Relaxed surfaces of Ga2SbAs (P-4m2)

Miller indices refer to the conventional cell with roughly a = 4.2 Å, c = 6.0 Å. A slab's termination, or an adsorbate's site, needn't be the most stable one. Unless it was free, the lattice is the bulk crystal's, which may come from another functional.

A (100) slab (4 As, 8 Ga and 4 Sb atoms), relaxed in r2SCAN with the first 8 atoms held:
16
Lattice="4.1749 0 0 0 5.9029 0 0 0 28.8921" pbc="T T F"
As 2.087 2.951 11.315
Ga 0 4.326 11.315
Sb 0 0 13.402
Ga 2.087 1.577 13.402
As 2.087 2.951 15.49
Ga 0 4.326 15.49
Sb 0 0 17.577
Ga 2.087 1.577 17.577
As 2.087 2.732 7.012
Ga 0 3.92 7.543
Sb 0 0.023 9.205
Ga 2.087 1.602 9.217
As 2.087 3.002 19.609
Ga 0 4.397 19.774
Ga 2.087 1.145 21.182
Sb 0 5.772 22.074

A (112) slab (7 As, 14 Ga and 7 Sb atoms), relaxed in r2SCAN:
28
Lattice="5.9042 0 0 0 8.3489 0 0 0 26.9464" pbc="T T F"
Sb 0.129 4.234 6.847
As 0.067 8.243 7.104
Ga 4.895 2.006 7.648
Ga 4.663 6.287 7.743
Ga 1.322 4.244 9.244
Ga 1.408 8.252 9.192
Sb 2.86 2.097 9.273
As 2.837 6.225 9.357
As 5.823 4.153 11.343
Ga 4.37 6.18 11.343
Sb 5.845 0.005 11.386
Ga 4.328 2.151 11.46
Ga 1.384 4.095 13.372
As 2.861 2.085 13.473
Sb 2.863 6.259 13.473
Ga 1.384 0.075 13.574
Ga 4.328 2.019 15.486
As 5.823 0.017 15.603
Sb 5.845 4.165 15.561
Ga 4.37 6.339 15.603
As 2.837 6.294 17.59
Sb 2.86 2.073 17.674
Ga 1.322 8.275 17.703
Ga 1.408 4.267 17.754
Ga 4.663 6.232 19.203
Ga 4.895 2.164 19.299
As 0.067 4.276 19.842
Sb 0.129 8.284 20.099

A (113) slab (14 As, 28 Ga and 14 Sb atoms), relaxed in r2SCAN:
56
Lattice="5.9042 0 0 0 21.2865 0 0 0 25.741" pbc="T T F"
Sb 5.241 20.746 7.326
As 3.313 14.476 7.742
As 5.813 3.897 7.803
Ga 4.505 1.86 8.212
Sb 5.795 8.396 8.414
Ga 2.37 12.274 8.53
Ga 2.254 16.48 8.589
Ga 4.749 5.962 8.689
Sb 3.17 19.101 8.702
Ga 4.088 10.374 9.215
Ga 1.202 20.849 9.29
As 0.077 12.129 9.563
As 2.638 1.573 9.726
Ga 4.708 14.241 9.785
Ga 1.264 3.645 9.87
Sb 2.704 5.805 10.319
Sb 0.162 16.497 10.258
Ga 1.129 7.944 10.77
Ga 4.478 18.553 10.941
As 2.769 9.772 11.281
As 5.903 20.486 11.409
Ga 4.305 1.151 11.617
Ga 1.382 11.781 11.641
Sb 3.022 13.899 11.892
Sb 5.72 3.315 12.022
Ga 1.564 16.009 12.437
Ga 4.196 5.445 12.502
As 5.721 7.367 12.871
As 3.006 18.01 12.871
Ga 4.196 9.29 13.239
Ga 1.564 20.012 13.304
Sb 5.72 11.419 13.719
Sb 3.022 0.835 13.849
Ga 1.382 2.954 14.1
Ga 4.305 13.583 14.124
As 5.903 15.535 14.332
As 2.769 4.963 14.46
Ga 4.478 17.468 14.8
Ga 1.129 6.791 14.971
Sb 2.704 8.93 15.422
Sb 0.162 19.524 15.483
Ga 1.264 11.09 15.871
Ga 4.708 0.494 15.956
As 2.638 13.162 16.015
As 0.077 2.605 16.178
Ga 4.088 4.361 16.526
Ga 1.202 15.172 16.451
Sb 3.17 16.92 17.039
Ga 4.749 8.772 17.052
Ga 2.37 2.461 17.211
Ga 2.254 19.541 17.152
Sb 5.795 6.339 17.327
Ga 4.505 12.874 17.529
As 5.813 10.838 17.938
As 3.313 0.259 17.999
Sb 5.241 15.275 18.415

A (210) slab (14 As, 28 Ga and 14 Sb atoms), relaxed in r2SCAN:
56
Lattice="9.3353 0 0 0 11.8059 0 0 0 27.3495" pbc="T T F"
As 6.988 8.395 7.288
Sb 9.156 0.08 7.705
Sb 8.882 6.477 7.672
Ga 2.182 10.927 8.043
Ga 5.031 7.747 8.525
Ga 3.734 0.955 8.591
As 2.628 3.054 8.868
Ga 7.708 10.09 8.972
As 2.866 8.803 9.081
Ga 7.786 4.851 9.407
Ga 0.823 1.562 9.735
Ga 0.827 7.419 9.85
Sb 5.75 11.715 9.858
Sb 5.449 5.728 10.071
As 8.41 2.976 10.872
Ga 3.568 4.045 10.883
Ga 3.833 10.216 10.949
As 8.452 8.843 10.973
Ga 6.511 1.572 11.742
Sb 1.853 5.85 11.731
Sb 1.845 11.802 11.725
Ga 6.542 7.463 11.829
As 4.636 2.862 12.753
Ga 9.328 4.331 12.763
As 4.674 8.809 12.791
Ga 0.065 10.206 12.789
Sb 7.491 11.8 13.626
Ga 2.793 1.476 13.689
Sb 7.446 5.897 13.723
Ga 2.809 7.379 13.661
As 0.927 2.906 14.558
Ga 5.536 4.303 14.561
As 0.965 8.765 14.596
Ga 5.608 10.234 14.587
Ga 8.394 1.56 15.52
Sb 3.756 5.899 15.624
Ga 8.426 7.475 15.608
Sb 3.749 11.752 15.619
As 6.485 2.94 16.377
Ga 1.768 4.313 16.4
As 6.527 8.879 16.478
Ga 2.033 9.948 16.467
Sb 0.153 11.631 17.279
Ga 4.774 1.516 17.499
Sb 9.186 5.812 17.492
Ga 4.778 7.465 17.615
Ga 7.15 10.754 17.943
As 2.735 2.9 18.269
Ga 7.229 4.187 18.377
As 2.973 8.957 18.482
Ga 0.57 1.844 18.824
Ga 1.868 6.857 18.759
Ga 3.419 5.024 19.306
Sb 5.781 5.983 19.645
Sb 6.055 0.574 19.677
As 7.949 2.492 20.061
